Relaxed surfaces of MgNi2O5 (Cmcm)

Miller indices refer to the conventional cell with roughly a = 3.9 Å, b = 10.7 Å, c = 10.5 Å. A slab's termination, or an adsorbate's site, needn't be the most stable one. Unless it was free, the lattice is the bulk crystal's, which may come from another functional.

A (010) slab (4 Mg, 8 Ni and 20 O atoms), relaxed in RPBE:
32
Lattice="3.7751 0 0 0 10.6018 0 0 0 23.2021" pbc="T T F"
O 1.888 1.995 7.164
O 1.888 3.306 7.164
Mg 1.888 7.951 7.59
O 0 7.951 7.733
O 1.888 6.068 8.37
O 1.888 9.835 8.37
Ni 0 6.296 8.836
Ni 0 9.607 8.836
Ni 1.888 1.07 8.968
Ni 1.888 4.231 8.968
O 0 0.846 9.404
O 0 4.455 9.404
O 1.888 2.65 9.991
O 0 7.233 10.557
O 0 8.67 10.557
Mg 0 2.65 10.657
Mg 0 7.951 12.546
O 0 1.932 12.646
O 0 3.369 12.646
O 1.888 7.951 13.212
O 0 6.147 13.799
O 0 9.755 13.799
Ni 1.888 6.37 14.235
Ni 1.888 9.532 14.235
Ni 0 0.995 14.367
Ni 0 4.306 14.367
O 1.888 0.767 14.833
O 1.888 4.534 14.833
O 0 2.65 15.47
Mg 1.888 2.65 15.613
O 1.888 7.296 16.038
O 1.888 8.607 16.038

A (010) slab with H added as an adsorbate (1 H, 8 Mg, 16 Ni and 40 O atoms, net moment 7.9 μB), relaxed in RPBE with the first 32 atoms held:
65
Lattice="7.5502 0 0 0 10.6018 0 0 0 23.2021" pbc="T T F"
O 1.888 1.995 5.914
O 5.663 1.995 5.914
O 1.888 3.306 5.914
O 5.663 3.306 5.914
Mg 1.888 7.951 6.34
Mg 5.663 7.951 6.34
O 0 7.951 6.483
O 3.775 7.951 6.483
O 1.888 6.068 7.12
O 5.663 6.068 7.12
O 1.888 9.835 7.12
O 5.663 9.835 7.12
Ni 0 6.296 7.586
Ni 3.775 6.296 7.586
Ni 0 9.607 7.586
Ni 3.775 9.607 7.586
Ni 1.888 1.07 7.718
Ni 5.663 1.07 7.718
Ni 1.888 4.231 7.718
Ni 5.663 4.231 7.718
O 0 0.846 8.154
O 3.775 0.846 8.154
O 0 4.455 8.154
O 3.775 4.455 8.154
O 1.888 2.65 8.741
O 5.663 2.65 8.741
O 0 7.233 9.307
O 3.775 7.233 9.307
O 0 8.67 9.307
O 3.775 8.67 9.307
Mg 0 2.65 9.407
Mg 3.775 2.65 9.407
O 3.389 3.991 10.932
O 3.314 1.328 10.977
Mg 0.193 7.949 11.309
Mg 3.947 7.96 11.299
O 0.408 2.127 11.473
O 7.239 3.393 11.47
O 2.053 7.95 12.006
O 5.877 7.973 12.011
Mg 2.3 2.717 12.171
Ni 4.389 0.96 12.317
Ni 4.393 4.387 12.322
O 3.981 6.201 12.478
O 4.016 9.716 12.489
O 0.128 6.139 12.644
O 0.185 9.857 12.628
Ni 2.065 6.266 12.93
O 4.189 2.67 13.007
Ni 5.849 9.539 13.018
Ni 2.102 9.595 12.977
Ni 5.816 6.433 13.072
Ni 0.056 1.036 13.31
Ni 0.06 4.331 13.276
O 1.877 4.446 13.295
O 1.97 0.925 13.554
O 5.764 0.728 13.659
O 5.727 4.653 13.713
O 0.018 2.675 14.233
Mg 5.631 2.706 14.282
H 2.107 1.118 14.498
O 2.176 7.329 14.734
O 2.173 8.619 14.723
O 5.713 7.364 14.834
O 5.981 8.628 14.82

A (010) slab with H added as an adsorbate (1 H, 8 Mg, 16 Ni and 40 O atoms, net moment 10.9 μB), relaxed in RPBE with the first 32 atoms held:
65
Lattice="7.5502 0 0 0 10.6018 0 0 0 23.2021" pbc="T T F"
O 1.888 1.995 5.914
O 5.663 1.995 5.914
O 1.888 3.306 5.914
O 5.663 3.306 5.914
Mg 1.888 7.951 6.34
Mg 5.663 7.951 6.34
O 0 7.951 6.483
O 3.775 7.951 6.483
O 1.888 6.068 7.12
O 5.663 6.068 7.12
O 1.888 9.835 7.12
O 5.663 9.835 7.12
Ni 0 6.296 7.586
Ni 3.775 6.296 7.586
Ni 0 9.607 7.586
Ni 3.775 9.607 7.586
Ni 1.888 1.07 7.718
Ni 5.663 1.07 7.718
Ni 1.888 4.231 7.718
Ni 5.663 4.231 7.718
O 0 0.846 8.154
O 3.775 0.846 8.154
O 0 4.455 8.154
O 3.775 4.455 8.154
O 1.888 2.65 8.741
O 5.663 2.65 8.741
O 0 7.233 9.307
O 3.775 7.233 9.307
O 0 8.67 9.307
O 3.775 8.67 9.307
Mg 0 2.65 9.407
Mg 3.775 2.65 9.407
O 4.035 1.977 11.343
O 7.083 2.963 11.349
Mg 3.875 7.918 11.286
O 3.563 3.316 11.396
Mg 0.107 7.932 11.372
O 2.033 7.868 12.033
O 5.724 7.916 12.022
O 0.67 2.323 12.061
Ni 7.212 4.583 12.139
O 3.892 6.047 12.525
O 3.902 9.769 12.484
O 0.12 6.251 12.649
Ni 0.23 0.712 12.72
O 0.117 9.481 12.861
Ni 3.901 0.992 13.031
Ni 2.013 6.271 13.039
Ni 5.741 6.341 13.038
Ni 5.745 9.506 13.032
Ni 2.067 9.445 13.074
Ni 3.91 4.266 13.171
O 5.916 0.813 13.324
O 5.795 4.434 13.415
O 2.003 0.722 13.494
O 2.154 4.545 13.683
O 3.904 2.6 14.129
Mg 1.8 2.659 14.189
Mg 5.944 2.579 14.295
O 2.072 7.247 14.84
O 5.637 7.289 14.832
O 2.28 8.518 14.829
O 5.459 8.569 14.808
O 0.111 2.699 15.287
H 0.138 3.386 15.97

A (010) slab (8 Mg, 16 Ni and 40 O atoms, net moment 10.4 μB), relaxed in RPBE with the first 32 atoms held:
64
Lattice="7.5502 0 0 0 10.6018 0 0 0 23.2021" pbc="T T F"
O 1.888 1.995 5.914
O 5.663 1.995 5.914
O 1.888 3.306 5.914
O 5.663 3.306 5.914
Mg 1.888 7.951 6.34
Mg 5.663 7.951 6.34
O 0 7.951 6.483
O 3.775 7.951 6.483
O 1.888 6.068 7.12
O 5.663 6.068 7.12
O 1.888 9.835 7.12
O 5.663 9.835 7.12
Ni 0 6.296 7.586
Ni 3.775 6.296 7.586
Ni 0 9.607 7.586
Ni 3.775 9.607 7.586
Ni 1.888 1.07 7.718
Ni 5.663 1.07 7.718
Ni 1.888 4.231 7.718
Ni 5.663 4.231 7.718
O 0 0.846 8.154
O 3.775 0.846 8.154
O 0 4.455 8.154
O 3.775 4.455 8.154
O 1.888 2.65 8.741
O 5.663 2.65 8.741
O 0 7.233 9.307
O 3.775 7.233 9.307
O 0 8.67 9.307
O 3.775 8.67 9.307
Mg 0 2.65 9.407
Mg 3.775 2.65 9.407
O 3.653 3.136 11.308
Mg 3.746 8.122 11.292
Mg 7.516 8.194 11.351
O 4.293 1.875 11.535
O 7.444 2.887 11.495
O 1.873 8.143 11.991
O 5.611 8.155 12.003
O 0.795 1.944 12.09
Ni 7.47 4.557 12.28
O 3.736 6.256 12.373
O 7.5 6.396 12.554
O 3.749 9.908 12.626
Ni 3.731 4.394 12.749
Ni 1.853 6.462 12.84
O 7.546 9.841 12.774
Ni 5.61 6.473 12.875
O 1.741 4.577 12.974
O 5.693 4.546 13.053
Ni 5.609 9.66 13.115
Ni 3.653 1.116 13.163
Ni 1.899 9.607 13.15
Ni 0.003 0.921 13.67
O 5.694 0.778 13.866
O 1.975 0.684 14.016
O 3.687 2.842 13.988
Mg 1.699 2.85 14.024
Mg 5.68 2.829 14.187
O 7.498 2.462 14.726
O 1.959 7.197 14.721
O 5.483 7.257 14.727
O 1.955 8.478 14.846
O 5.592 8.535 14.833

A (010) slab with S added as an adsorbate (8 Mg, 16 Ni, 40 O and 1 S atoms, net moment 11.5 μB), relaxed in RPBE with the first 32 atoms held:
65
Lattice="7.5502 0 0 0 10.6018 0 0 0 23.2021" pbc="T T F"
O 1.888 1.995 5.914
O 5.663 1.995 5.914
O 1.888 3.306 5.914
O 5.663 3.306 5.914
Mg 1.888 7.951 6.34
Mg 5.663 7.951 6.34
O 0 7.951 6.483
O 3.775 7.951 6.483
O 1.888 6.068 7.12
O 5.663 6.068 7.12
O 1.888 9.835 7.12
O 5.663 9.835 7.12
Ni 0 6.296 7.586
Ni 3.775 6.296 7.586
Ni 0 9.607 7.586
Ni 3.775 9.607 7.586
Ni 1.888 1.07 7.718
Ni 5.663 1.07 7.718
Ni 1.888 4.231 7.718
Ni 5.663 4.231 7.718
O 0 0.846 8.154
O 3.775 0.846 8.154
O 0 4.455 8.154
O 3.775 4.455 8.154
O 1.888 2.65 8.741
O 5.663 2.65 8.741
O 0 7.233 9.307
O 3.775 7.233 9.307
O 0 8.67 9.307
O 3.775 8.67 9.307
Mg 0 2.65 9.407
Mg 3.775 2.65 9.407
O 7.183 1.999 11.291
Mg 0.007 7.926 11.29
O 7.298 3.46 11.359
Mg 3.828 7.894 11.389
O 3.947 2.51 11.474
O 2.132 0.532 11.657
O 1.9 7.942 11.901
O 3.009 3.429 12.017
Ni 3.827 0.79 12.191
O 5.736 7.889 12.153
O 7.507 9.796 12.325
O 0.066 6.072 12.488
Ni 0.366 1.051 12.738
O 3.75 6.168 12.737
O 3.809 9.592 12.683
Ni 0.398 4.226 12.898
Ni 1.832 9.556 12.899
Ni 1.874 6.435 12.989
Ni 5.717 9.613 12.958
O 5.455 0.852 13.114
Ni 5.727 6.264 13.054
Ni 3.681 4.436 13.591
O 5.542 4.507 13.606
O 0.297 2.608 13.816
O 1.811 4.856 13.936
Mg 5.699 2.576 14.049
O 1.413 0.286 14.13
Mg 2.142 2.108 14.432
O 3.84 2.936 14.697
O 5.953 9.294 14.879
S 5.79 6.733 15.33
O 5.095 8.249 15.314
O 7.218 6.793 15.68

A (010) slab with S added as an adsorbate (8 Mg, 16 Ni, 40 O and 1 S atoms, net moment 9.2 μB), relaxed in RPBE with the first 32 atoms held:
65
Lattice="7.5502 0 0 0 10.6018 0 0 0 23.2021" pbc="T T F"
O 1.888 1.995 5.914
O 5.663 1.995 5.914
O 1.888 3.306 5.914
O 5.663 3.306 5.914
Mg 1.888 7.951 6.34
Mg 5.663 7.951 6.34
O 0 7.951 6.483
O 3.775 7.951 6.483
O 1.888 6.068 7.12
O 5.663 6.068 7.12
O 1.888 9.835 7.12
O 5.663 9.835 7.12
Ni 0 6.296 7.586
Ni 3.775 6.296 7.586
Ni 0 9.607 7.586
Ni 3.775 9.607 7.586
Ni 1.888 1.07 7.718
Ni 5.663 1.07 7.718
Ni 1.888 4.231 7.718
Ni 5.663 4.231 7.718
O 0 0.846 8.154
O 3.775 0.846 8.154
O 0 4.455 8.154
O 3.775 4.455 8.154
O 1.888 2.65 8.741
O 5.663 2.65 8.741
O 0 7.233 9.307
O 3.775 7.233 9.307
O 0 8.67 9.307
O 3.775 8.67 9.307
Mg 0 2.65 9.407
Mg 3.775 2.65 9.407
Mg 0.011 7.957 11.326
Mg 3.769 7.957 11.327
O 0.232 1.983 11.416
O 3.494 1.993 11.357
O 4.033 3.313 11.353
O 7.321 3.316 11.412
O 1.886 7.952 12.047
O 5.669 7.953 11.996
O 3.806 6.123 12.539
O 3.82 9.79 12.546
O 7.524 6.105 12.555
O 7.514 9.801 12.575
Ni 5.665 6.318 12.899
Ni 5.666 9.599 12.884
Ni 3.783 1.019 13.042
Ni 3.776 4.289 13.039
Ni 1.887 6.346 13.034
Ni 1.891 9.534 13.101
Ni -0.001 1.018 13.159
Ni 7.547 4.288 13.154
O 5.662 0.773 13.577
O 1.887 4.504 13.58
O 5.663 4.57 13.631
O 1.887 0.77 13.651
O 3.782 2.654 13.958
O 7.546 2.655 14.181
Mg 1.928 2.642 14.648
Mg 5.624 2.673 14.646
O 1.891 7.269 14.818
O 1.934 8.571 14.819
O 2.496 2.67 16.638
O 5.065 2.652 16.635
S 3.781 2.643 17.461

A (010) slab with O added as an adsorbate (8 Mg, 16 Ni and 41 O atoms, net moment 8 μB), relaxed in RPBE with the first 32 atoms held:
65
Lattice="7.5502 0 0 0 10.6018 0 0 0 23.2021" pbc="T T F"
O 1.888 1.995 5.914
O 5.663 1.995 5.914
O 1.888 3.306 5.914
O 5.663 3.306 5.914
Mg 1.888 7.951 6.34
Mg 5.663 7.951 6.34
O 0 7.951 6.483
O 3.775 7.951 6.483
O 1.888 6.068 7.12
O 5.663 6.068 7.12
O 1.888 9.835 7.12
O 5.663 9.835 7.12
Ni 0 6.296 7.586
Ni 3.775 6.296 7.586
Ni 0 9.607 7.586
Ni 3.775 9.607 7.586
Ni 1.888 1.07 7.718
Ni 5.663 1.07 7.718
Ni 1.888 4.231 7.718
Ni 5.663 4.231 7.718
O 0 0.846 8.154
O 3.775 0.846 8.154
O 0 4.455 8.154
O 3.775 4.455 8.154
O 1.888 2.65 8.741
O 5.663 2.65 8.741
O 0 7.233 9.307
O 3.775 7.233 9.307
O 0 8.67 9.307
O 3.775 8.67 9.307
Mg 0 2.65 9.407
Mg 3.775 2.65 9.407
O 7.291 1.901 11.3
O 0.227 3.297 11.337
Mg 3.89 7.866 11.344
Mg 0.083 7.96 11.304
O 3.65 2.768 11.443
O 2.961 1.592 11.839
O 1.967 7.814 11.999
O 5.786 7.871 12.064
O 3.877 5.926 12.393
Ni 0.809 0.987 12.524
O 0.128 9.735 12.526
O 0.087 5.893 12.597
O 3.868 9.615 12.755
Ni 1.985 6.168 12.899
Ni 5.756 6.158 12.919
Ni 3.85 4.021 12.969
Ni 1.965 9.334 13.117
Ni 0.109 4.026 13.154
Ni 5.803 9.471 13.151
O 5.702 4.268 13.268
O 2.045 4.376 13.42
Ni 3.824 0.806 13.469
O 0.279 2.231 13.736
O 1.981 0.396 13.887
O 5.534 0.55 14.001
O 3.825 2.523 14.34
Mg 5.947 2.558 14.504
O 2.16 6.999 14.734
O 5.649 7.072 14.715
Mg 1.826 2.935 14.808
O 1.893 8.253 14.827
O 6.009 8.305 14.793
O 0.015 3.911 15.161

A (010) slab with O added as an adsorbate (8 Mg, 16 Ni and 41 O atoms, net moment 9.1 μB), relaxed in RPBE with the first 32 atoms held:
65
Lattice="7.5502 0 0 0 10.6018 0 0 0 23.2021" pbc="T T F"
O 1.888 1.995 5.914
O 5.663 1.995 5.914
O 1.888 3.306 5.914
O 5.663 3.306 5.914
Mg 1.888 7.951 6.34
Mg 5.663 7.951 6.34
O 0 7.951 6.483
O 3.775 7.951 6.483
O 1.888 6.068 7.12
O 5.663 6.068 7.12
O 1.888 9.835 7.12
O 5.663 9.835 7.12
Ni 0 6.296 7.586
Ni 3.775 6.296 7.586
Ni 0 9.607 7.586
Ni 3.775 9.607 7.586
Ni 1.888 1.07 7.718
Ni 5.663 1.07 7.718
Ni 1.888 4.231 7.718
Ni 5.663 4.231 7.718
O 0 0.846 8.154
O 3.775 0.846 8.154
O 0 4.455 8.154
O 3.775 4.455 8.154
O 1.888 2.65 8.741
O 5.663 2.65 8.741
O 0 7.233 9.307
O 3.775 7.233 9.307
O 0 8.67 9.307
O 3.775 8.67 9.307
Mg 0 2.65 9.407
Mg 3.775 2.65 9.407
O 7.016 1.897 11.26
O 7.017 3.416 11.262
Mg 0.158 7.947 11.303
Mg 3.975 7.947 11.346
O 3.878 1.991 11.459
O 3.844 3.359 11.485
O 2.057 7.956 11.981
O 5.861 7.956 12.058
Ni 0.675 1.11 12.438
Ni 0.679 4.195 12.436
O 0.183 6.05 12.447
O 0.176 9.865 12.441
O 1.467 2.652 12.561
O 3.95 6.119 12.605
O 3.941 9.785 12.634
Ni 5.88 6.283 13.015
Ni 2.046 6.39 13.012
Ni 2.045 9.523 13.011
Ni 5.881 9.632 13.009
Ni 3.916 0.987 13.323
Ni 3.923 4.311 13.29
O 2.039 0.634 13.706
O 5.68 0.759 13.724
O 5.681 4.55 13.715
O 2.049 4.673 13.701
O 3.922 2.655 14.302
Mg 6.004 2.656 14.523
Mg 1.882 2.662 14.601
O 2.023 7.319 14.793
O 5.959 7.322 14.777
O 1.902 8.599 14.794
O 6.001 8.6 14.784
O 0.151 2.646 15.402

A (010) slab (8 Mg, 16 Ni and 40 O atoms, net moment 8 μB), relaxed in RPBE with the first 32 atoms held:
64
Lattice="7.5502 0 0 0 10.6018 0 0 0 23.2021" pbc="T T F"
O 1.888 1.995 5.914
O 5.663 1.995 5.914
O 1.888 3.306 5.914
O 5.663 3.306 5.914
Mg 1.888 7.951 6.34
Mg 5.663 7.951 6.34
O 0 7.951 6.483
O 3.775 7.951 6.483
O 1.888 6.068 7.12
O 5.663 6.068 7.12
O 1.888 9.835 7.12
O 5.663 9.835 7.12
Ni 0 6.296 7.586
Ni 3.775 6.296 7.586
Ni 0 9.607 7.586
Ni 3.775 9.607 7.586
Ni 1.888 1.07 7.718
Ni 5.663 1.07 7.718
Ni 1.888 4.231 7.718
Ni 5.663 4.231 7.718
O 0 0.846 8.154
O 3.775 0.846 8.154
O 0 4.455 8.154
O 3.775 4.455 8.154
O 1.888 2.65 8.741
O 5.663 2.65 8.741
O 0 7.233 9.307
O 3.775 7.233 9.307
O 0 8.67 9.307
O 3.775 8.67 9.307
Mg 0 2.65 9.407
Mg 3.775 2.65 9.407
Mg 0.146 7.992 11.294
Mg 3.918 7.964 11.3
O 3.805 2.959 11.405
O 7.513 3.001 11.383
O 3.054 1.783 11.713
O 6.758 1.818 11.814
O 2.027 7.95 11.994
O 5.819 7.958 11.975
O 0.178 6.08 12.407
O 3.942 6.068 12.411
O 3.874 9.688 12.625
O 0.13 9.774 12.583
Ni 5.835 6.281 12.84
Ni 0.22 4.235 12.947
Ni 2.054 6.298 12.895
Ni 0.413 0.998 13.001
Ni 3.945 4.223 12.968
Ni 2.012 9.461 13.117
Ni 5.796 9.486 13.087
Ni 3.91 0.894 13.202
O 5.842 4.44 13.313
O 2.079 4.459 13.441
Mg 5.918 2.454 13.837
O 1.943 0.544 13.982
O 5.524 0.479 13.983
O 0.273 2.62 14.03
O 4.01 2.607 14.093
Mg 2.128 2.591 14.386
O 2.147 7.113 14.724
O 5.834 7.08 14.689
O 1.882 8.373 14.816
O 5.838 8.361 14.8

A (010) slab (4 Mg, 8 Ni and 20 O atoms), relaxed in r2SCAN:
32
Lattice="3.752 0 0 0 10.3207 0 0 0 22.8962" pbc="T T F"
O 1.876 1.931 7.193
O 1.876 3.229 7.193
Mg 1.876 7.741 7.496
O 0 7.741 7.614
O 1.876 5.922 8.32
O 1.876 9.56 8.32
Ni 0 6.129 8.718
Ni 0 9.352 8.718
Ni 1.876 1.039 8.94
Ni 1.876 4.121 8.94
O 0 0.845 9.31
O 0 4.316 9.31
O 1.876 2.58 9.973
O 0 7.042 10.41
O 0 8.439 10.41
Mg 0 2.58 10.532
Mg 0 7.741 12.365
O 0 1.881 12.487
O 0 3.279 12.487
O 1.876 7.741 12.924
O 0 6.005 13.587
O 0 9.476 13.587
Ni 1.876 6.199 13.957
Ni 1.876 9.282 13.957
Ni 0 0.969 14.179
Ni 0 4.192 14.179
O 1.876 0.761 14.577
O 1.876 4.399 14.577
O 0 2.58 15.283
Mg 1.876 2.58 15.401
O 1.876 7.091 15.705
O 1.876 8.39 15.705

A (011) slab (8 Mg, 16 Ni and 40 O atoms), relaxed in r2SCAN:
64
Lattice="3.752 0 0 0 14.7507 0 0 0 27.7552" pbc="T T F"
O 1.876 9.444 7.197
O 1.876 2.919 7.303
O 0 12.601 7.521
Ni 1.876 12.162 7.606
Mg 0 2.561 7.781
Ni 1.876 4.621 7.789
O 0 4.581 8.07
O 1.876 10.365 8.173
O 0 0.626 8.568
O 1.876 6.294 8.579
Ni 0 6.225 9.006
Mg 1.876 8.455 9.012
Ni 0 13.519 9.134
O 1.876 13.126 9.316
O 0 8.055 9.401
O 0 1.583 9.574
O 0 5.626 10.845
O 0 13.914 10.976
O 1.876 8.868 11.104
Ni 0 8.439 11.235
Mg 1.876 13.505 11.346
Ni 0 0.973 11.399
O 1.876 0.834 11.834
O 0 6.603 11.828
O 1.876 11.589 12.218
O 0 2.648 12.291
Ni 1.876 2.509 12.72
Mg 0 4.731 12.736
Ni 1.876 9.743 12.791
O 0 9.313 12.921
O 1.876 4.333 13.13
O 1.876 12.55 13.206
O 1.876 1.891 14.549
O 1.876 10.109 14.626
O 0 5.129 14.835
Ni 1.876 4.699 14.965
Mg 0 9.711 15.02
Ni 1.876 11.933 15.036
O 1.876 2.853 15.538
O 0 11.794 15.464
O 0 7.839 15.928
O 1.876 13.608 15.921
Mg 1.876 0.937 16.41
Ni 0 13.47 16.356
Ni 0 6.003 16.521
O 1.876 5.574 16.652
O 0 0.528 16.779
O 0 8.815 16.911
O 0 12.859 18.181
O 1.876 1.316 18.44
O 0 6.386 18.355
Ni 0 0.923 18.622
Mg 1.876 5.987 18.745
Ni 0 8.216 18.75
O 1.876 8.147 19.178
O 0 13.815 19.187
O 1.876 4.076 19.583
O 0 9.859 19.685
Ni 1.876 9.82 19.967
Mg 0 11.881 19.973
O 0 1.839 20.235
Ni 1.876 2.279 20.15
O 1.876 11.523 20.451
O 1.876 4.997 20.56

A (110) slab (12 Mg, 24 Ni and 60 O atoms), relaxed in r2SCAN:
96
Lattice="10.3207 0 0 0 11.1868 0 0 0 23.8942" pbc="T T F"
O 7.741 1.498 7.399
O 7.741 7.092 7.399
O 7.005 3.908 7.567
O 8.476 3.908 7.567
O 7.005 9.501 7.566
O 8.476 9.501 7.566
Ni 6.209 2.312 7.841
Ni 9.272 2.312 7.841
Ni 6.209 7.905 7.841
Ni 9.272 7.905 7.841
O 0.774 2.734 7.985
O 4.386 2.734 7.985
O 0.774 8.327 7.986
O 4.386 8.327 7.986
Mg 2.58 3.617 8.227
Mg 2.58 9.211 8.227
Mg 7.741 5.527 8.606
Mg 7.741 11.12 8.606
O 1.897 5.589 8.653
O 3.263 5.589 8.653
O 1.897 11.182 8.652
O 3.263 11.182 8.652
O 5.87 0.985 9.074
O 9.612 0.985 9.074
O 5.87 6.579 9.073
O 9.611 6.579 9.073
Ni 1.021 1.579 9.411
Ni 4.139 1.579 9.411
Ni 1.022 7.173 9.411
Ni 4.139 7.173 9.411
O 2.58 2.475 9.824
O 2.58 8.069 9.823
O 7.741 5.185 10.521
O 7.741 10.779 10.521
Ni 6.166 0.579 11.021
Ni 9.315 0.579 11.021
Ni 6.166 6.172 11.021
Ni 9.315 6.172 11.021
O 0.859 1.074 11.235
O 4.301 1.074 11.235
O 0.859 6.667 11.235
O 4.301 6.667 11.235
O 7.057 2.186 11.509
O 8.424 2.186 11.509
O 7.057 7.779 11.509
O 8.424 7.779 11.509
Mg 2.58 2.076 11.768
Mg 2.58 7.669 11.767
Mg 7.741 4.077 12.127
Mg 7.741 9.671 12.127
O 1.897 3.967 12.385
O 3.264 3.967 12.385
O 1.897 9.56 12.386
O 3.264 9.56 12.386
O 6.019 5.08 12.66
O 9.462 5.08 12.66
O 6.019 10.673 12.66
O 9.462 10.673 12.66
Ni 1.006 5.574 12.874
Ni 4.154 5.574 12.874
Ni 1.006 11.168 12.874
Ni 4.154 11.168 12.874
O 2.58 0.968 13.373
O 2.58 6.561 13.373
O 7.741 3.678 14.071
O 7.741 9.271 14.071
Ni 6.182 4.574 14.483
Ni 9.299 4.574 14.483
Ni 6.182 10.168 14.483
Ni 9.299 10.168 14.483
O 0.709 5.168 14.821
O 4.451 5.168 14.821
O 0.709 10.761 14.821
O 4.451 10.761 14.821
O 7.058 0.564 15.242
O 8.423 0.564 15.242
O 7.058 6.158 15.241
O 8.423 6.158 15.241
Mg 2.58 0.627 15.288
Mg 2.58 6.22 15.288
Mg 7.741 2.536 15.667
Mg 7.741 8.129 15.667
O 5.934 3.419 15.909
O 9.547 3.419 15.909
O 5.934 9.013 15.909
O 9.547 9.013 15.909
Ni 1.049 3.841 16.054
Ni 4.111 3.841 16.054
Ni 1.049 9.435 16.054
Ni 4.111 9.435 16.054
O 1.845 2.245 16.328
O 3.315 2.245 16.328
O 1.845 7.839 16.327
O 3.315 7.839 16.327
O 2.58 4.655 16.495
O 2.58 10.249 16.495

A (043) slab (20 Mg, 40 Ni and 100 O atoms), relaxed in r2SCAN:
160
Lattice="3.752 0 0 0 51.9988 0 0 0 28.6066" pbc="T T F"
O 0 6.397 7.399
O 1.876 9.498 7.412
Ni 0 9.124 7.461
O 0 7.409 8.275
O 0 51.869 8.333
Ni 0 1.622 8.59
O 1.876 1.62 8.871
Ni 1.876 10.492 8.936
Mg 1.876 51.574 8.851
O 0 10.365 9.002
O 0 3.39 9.144
O 1.876 46.857 9.217
Mg 0 5.585 9.311
O 0 43.679 9.278
Ni 0 46.426 9.361
Ni 1.876 3.375 9.579
O 1.876 5.243 9.733
O 1.876 49.745 9.878
O 0 44.712 10.137
O 1.876 18.53 10.321
O 0 37.14 10.521
O 1.876 11.279 10.597
Ni 0 38.905 10.638
Ni 1.876 47.98 10.693
O 1.876 50.827 10.747
O 1.876 19.677 10.808
Ni 1.876 13.077 10.857
O 1.876 38.92 10.912
O 0 47.61 10.929
Mg 0 10.941 11.018
O 0 13.057 11.08
Mg 1.876 36.883 11.06
O 0 40.702 11.091
Mg 0 42.912 11.195
O 0 6.271 11.319
O 1.876 14.889 11.339
O 1.876 3.023 11.48
Ni 1.876 5.863 11.505
O 0 29.103 11.548
Ni 1.876 40.704 11.531
O 1.876 32.251 11.566
O 1.876 42.57 11.636
Mg 1.876 16.937 11.728
Ni 0 31.844 11.694
Ni 0 14.806 11.801
O 0 16.683 12.013
O 0 9.127 12.071
O 1.876 35.13 12.171
O 1.876 4.118 12.33
O 0 30.108 12.434
O 1.876 48.62 12.464
Ni 1.876 50.468 12.637
O 0 22.503 12.691
Ni 0 24.264 12.839
Ni 0 7.367 12.872
O 0 10.206 12.943
Mg 0 48.261 12.894
Ni 1.876 33.395 13.03
O 1.876 36.24 13.009
O 1.876 6.955 13.058
O 1.876 24.275 13.122
O 0 50.39 13.085
Mg 1.876 22.231 13.225
O 0 43.62 13.203
O 1.876 0.252 13.287
O 0 26.056 13.301
O 0 33.033 13.261
O 1.876 40.382 13.434
Ni 1.876 43.214 13.394
Mg 1.876 2.375 13.468
Mg 0 28.277 13.452
O 1.876 17.667 13.644
Ni 0 0.17 13.732
O 0 14.408 13.691
Ni 1.876 26.057 13.743
Ni 0 17.26 13.832
O 0 2.028 13.908
O 1.876 27.91 13.873
O 0 46.502 14.009
O 1.876 20.487 14.334
O 1.876 41.497 14.273
O 0 7.956 14.65
O 0 15.481 14.571
Ni 0 9.814 14.829
O 1.876 34.076 14.794
Ni 0 44.725 14.754
Ni 1.876 35.93 14.914
O 1.876 44.319 14.943
O 0 47.577 14.885
Mg 1.876 7.609 15.089
Ni 1.876 18.764 15.2
O 1.876 21.596 15.181
Mg 0 33.709 15.215
O 1.876 9.731 15.275
O 0 18.358 15.388
O 0 28.947 15.409
O 0 35.934 15.357
Mg 1.876 39.761 15.395
O 1.876 3.031 15.498
O 0 11.591 15.483
O 1.876 37.718 15.521
O 1.876 25.74 15.647
Ni 1.876 28.586 15.639
O 0 51.78 15.619
Ni 0 2.619 15.684
Mg 0 13.719 15.68
Ni 0 37.731 15.802
Ni 1.876 11.512 15.93
O 0 39.493 15.931
O 1.876 13.359 16.109
O 1.876 5.867 16.228
O 0 31.874 16.232
O 0 0.861 16.489
O 1.876 26.845 16.49
O 0 45.306 16.572
Ni 0 47.183 16.777
Mg 1.876 45.051 16.857
O 1.876 19.399 16.963
Ni 0 30.138 16.973
Ni 1.876 4.122 17.052
O 1.876 6.962 17.078
Ni 1.876 21.264 17.081
O 1.876 29.73 17.102
O 0 32.88 17.118
O 0 3.714 17.238
O 1.876 47.102 17.239
Mg 0 19.056 17.402
O 0 21.262 17.521
O 0 48.935 17.491
Mg 0 51.051 17.547
O 0 14.365 17.647
Mg 1.876 25.082 17.589
O 1.876 23.043 17.716
Ni 1.876 48.915 17.714
O 1.876 11.147 17.819
O 1.876 42.302 17.763
Ni 1.876 13.994 17.881
Ni 0 23.056 17.991
O 1.876 50.714 17.967
O 0 24.82 18.126
O 1.876 43.447 18.253
O 0 17.255 18.455
O 1.876 12.228 18.691
O 1.876 4.741 18.824
Ni 1.876 6.608 18.978
Mg 0 4.4 19.246
Ni 0 15.538 19.223
O 0 18.285 19.318
O 0 6.592 19.413
O 1.876 15.108 19.364
Ni 1.876 51.5 19.629
O 0 51.626 19.563
O 1.876 8.361 19.692
Mg 1.876 10.404 19.719
Ni 0 8.359 19.973
O 0 10.109 20.236
O 0 2.58 20.288
Ni 0 0.867 21.104
O 1.876 0.494 21.153
O 0 3.594 21.161

A (010) slab (4 Mg, 8 Ni and 20 O atoms), relaxed in r2SCAN:
32
Lattice="3.752 0 0 0 10.3207 0 0 0 26.8415" pbc="T T F"
O 1.876 7.106 7.181
O 1.876 8.375 7.181
Mg 1.876 7.741 9.253
O 0 7.741 9.713
O 1.876 5.923 10.338
O 1.876 9.558 10.338
Ni 0 6.15 10.727
Ni 0 9.331 10.727
Ni 1.876 0.971 11.028
Ni 1.876 4.189 11.028
O 0 0.847 11.219
O 0 4.313 11.219
O 1.876 2.58 11.886
O 0 7.042 12.44
O 0 8.439 12.44
Mg 0 2.58 12.455
O 0 1.882 14.4
O 0 3.279 14.4
Mg 0 7.741 14.385
O 1.876 7.741 14.954
O 0 6.007 15.622
O 0 9.474 15.622
Ni 1.876 6.132 15.812
Ni 1.876 9.349 15.812
Ni 0 0.99 16.113
Ni 0 4.17 16.113
O 1.876 0.763 16.503
O 1.876 4.397 16.503
O 0 2.58 17.127
Mg 1.876 2.58 17.587
O 1.876 1.945 19.659
O 1.876 3.215 19.659
